Relaxed structures from a DFT study of a free-standing (111) film of 5 cation layers cut from polar orthorhombic (Pca21) ZrO2; polar axis c, with 1 × (F⁻ added on the positive face and H⁺ added on the negative face) per 46 Å² cell

They can include metastable forms, forms that only their symmetry keeps from distorting, and reference structures, such as a clean host or a free molecule. Many lattices were held, and may come from another functional. Learned potentials proposed many of the starting structures, and made any amorphous part.

A film (1 F, 1 H, 40 O and 20 Zr atoms), relaxed in r2SCAN+rVV10:
62
Lattice="7.1749 0 0 3.5716 6.3778 0 0 0 29.4" pbc="T T F"
F 6.048 4.564 6.985
O 0.806 0.209 7.599
O 8.76 5.769 7.602
O 3.631 2.541 7.763
Zr 3.505 4.919 8.289
Zr 5.208 1.317 8.502
Zr 1.807 1.676 8.498
O 6.913 2.523 8.484
Zr 7.194 4.638 8.59
O 3.347 0.278 9.168
O 9.067 3.735 9.274
O 5.068 4.592 9.514
O 9.936 6.365 9.772
O 4.639 2.029 10.45
O 1.565 1.42 10.53
O 7.232 4.618 10.832
Zr 3.459 0.43 11.304
Zr 5.349 3.699 11.39
Zr 8.827 3.367 11.468
Zr 7.156 0.223 11.597
O 3.336 4.473 11.682
O 6.954 2.283 12.117
O 5.442 5.777 12.265
O 5.137 0.155 12.41
O 2.836 1.994 12.651
O 8.202 4.053 13.438
O 5.148 3.437 13.508
O 7.223 0.255 13.851
Zr 7.019 2.448 14.256
Zr 5.222 5.364 14.436
Zr 8.924 5.713 14.373
Zr 3.554 2.244 14.543
O 3.344 0.111 14.584
O 3.34 4.295 15.092
O 5.417 1.428 15.223
O 1.543 2.144 15.348
O 6.435 4.027 15.617
O 4.629 6.032 16.416
O 8.742 5.484 16.495
O 3.61 2.277 16.806
Zr 3.414 4.47 17.212
Zr 1.753 1.332 17.33
Zr 5.203 1.038 17.454
O 6.923 2.124 17.534
Zr 7.137 4.289 17.493
O 6.901 6.305 18.066
O 8.984 3.451 18.17
O 5.133 4.095 18.284
O 10.049 6.041 18.611
O 1.566 1.159 19.434
O 4.579 1.69 19.397
O 7.203 4.339 19.767
Zr 5.295 3.452 20.23
Zr 3.408 0.072 20.272
Zr 8.715 2.989 20.286
Zr 10.551 6.348 20.515
O 3.266 4.035 20.569
O 6.841 2.116 21.007
O 5.243 5.465 21.024
O 8.691 6.116 21.258
O 2.656 1.622 21.645
H 3.152 1.91 22.415

A film (1 F, 1 H, 40 O and 20 Zr atoms), relaxed in r2SCAN+rVV10:
62
Lattice="7.1749 0 0 3.5716 6.3778 0 0 0 29.6" pbc="T T F"
F 6.092 4.582 6.999
O 0.839 0.223 7.621
O 8.79 5.789 7.625
O 3.657 2.558 7.786
Zr 3.53 4.938 8.312
Zr 5.235 1.336 8.524
Zr 1.834 1.693 8.52
O 6.942 2.539 8.504
Zr 7.222 4.655 8.612
O 3.376 0.295 9.191
O 9.094 3.753 9.297
O 5.099 4.606 9.532
O 6.395 0.006 9.794
O 4.668 2.047 10.473
O 1.593 1.439 10.553
O 7.259 4.636 10.856
Zr 3.488 0.448 11.328
Zr 5.377 3.718 11.412
Zr 8.855 3.386 11.49
Zr 7.184 0.242 11.62
O 3.365 4.492 11.701
O 6.982 2.302 12.141
O 5.469 5.797 12.287
O 5.166 0.173 12.432
O 2.866 2.013 12.674
O 5.176 3.457 13.53
O 8.232 4.071 13.462
O 7.251 0.273 13.876
Zr 7.048 2.466 14.278
Zr 8.951 5.732 14.398
Zr 5.249 5.382 14.459
O 3.372 0.13 14.606
Zr 3.581 2.264 14.565
O 3.37 4.314 15.121
O 5.444 1.449 15.246
O 1.572 2.161 15.367
O 6.465 4.045 15.639
O 4.669 6.046 16.442
O 8.769 5.506 16.517
O 3.637 2.296 16.836
Zr 3.443 4.49 17.242
Zr 1.779 1.353 17.352
Zr 5.232 1.057 17.475
O 6.951 2.145 17.549
Zr 7.158 4.309 17.517
O 6.937 6.324 18.1
O 9.002 3.477 18.192
O 5.161 4.112 18.321
O 10.086 6.073 18.621
O 1.605 1.189 19.449
O 4.626 1.702 19.433
O 7.221 4.348 19.802
Zr 3.444 0.089 20.299
Zr 8.744 3.015 20.309
Zr 5.314 3.464 20.274
O 3.302 4.075 20.533
Zr 10.582 6.363 20.531
O 6.893 2.127 21.052
O 5.278 5.502 21.082
O 8.73 6.101 21.276
O 2.783 1.692 21.657
H 2.724 1.535 22.601

A film (1 F, 1 H, 40 O and 20 Zr atoms), relaxed in r2SCAN+rVV10:
62
Lattice="7.1749 0 0 3.5716 6.3778 0 0 0 29.4" pbc="T T F"
F 8.391 3.35 7.012
O 0.966 0.123 7.532
O 8.79 5.855 7.613
O 3.683 2.61 7.794
Zr 3.475 4.952 8.312
Zr 1.772 1.759 8.361
Zr 5.157 1.369 8.544
O 6.835 2.541 8.649
Zr 7.355 4.599 8.645
O 3.366 0.267 9.136
O 9.129 3.796 9.39
O 5.171 4.547 9.369
O 6.427 0.003 9.752
O 1.586 1.454 10.472
O 4.605 2.054 10.482
O 7.273 4.653 10.808
Zr 3.458 0.451 11.267
Zr 5.382 3.733 11.338
Zr 8.876 3.367 11.484
Zr 7.188 0.267 11.578
O 3.392 4.498 11.648
O 6.971 2.318 12.09
O 5.464 5.794 12.228
O 5.158 0.172 12.378
O 2.825 2 12.652
O 8.219 4.079 13.427
O 5.168 3.455 13.472
O 7.251 0.286 13.825
Zr 7.036 2.475 14.234
Zr 8.944 5.747 14.342
Zr 5.24 5.381 14.409
Zr 3.575 2.268 14.527
O 3.362 0.132 14.562
O 3.361 4.322 15.062
O 5.438 1.45 15.201
O 1.56 2.176 15.332
O 6.44 4.046 15.596
O 4.646 6.057 16.388
O 8.759 5.504 16.468
O 3.631 2.301 16.78
Zr 3.432 4.495 17.184
Zr 1.769 1.355 17.305
Zr 5.221 1.059 17.431
O 6.939 2.148 17.513
Zr 7.156 4.312 17.469
O 6.919 6.328 18.041
O 9.003 3.474 18.147
O 5.149 4.121 18.261
O 10.067 6.064 18.586
O 1.584 1.182 19.41
O 4.596 1.713 19.372
O 7.221 4.362 19.741
Zr 3.425 0.094 20.248
Zr 5.312 3.475 20.205
Zr 8.733 3.013 20.262
O 3.284 4.057 20.548
Zr 10.569 6.371 20.491
O 6.859 2.139 20.983
O 5.261 5.488 21.001
O 8.709 6.139 21.233
O 2.674 1.645 21.622
H 3.172 1.936 22.388
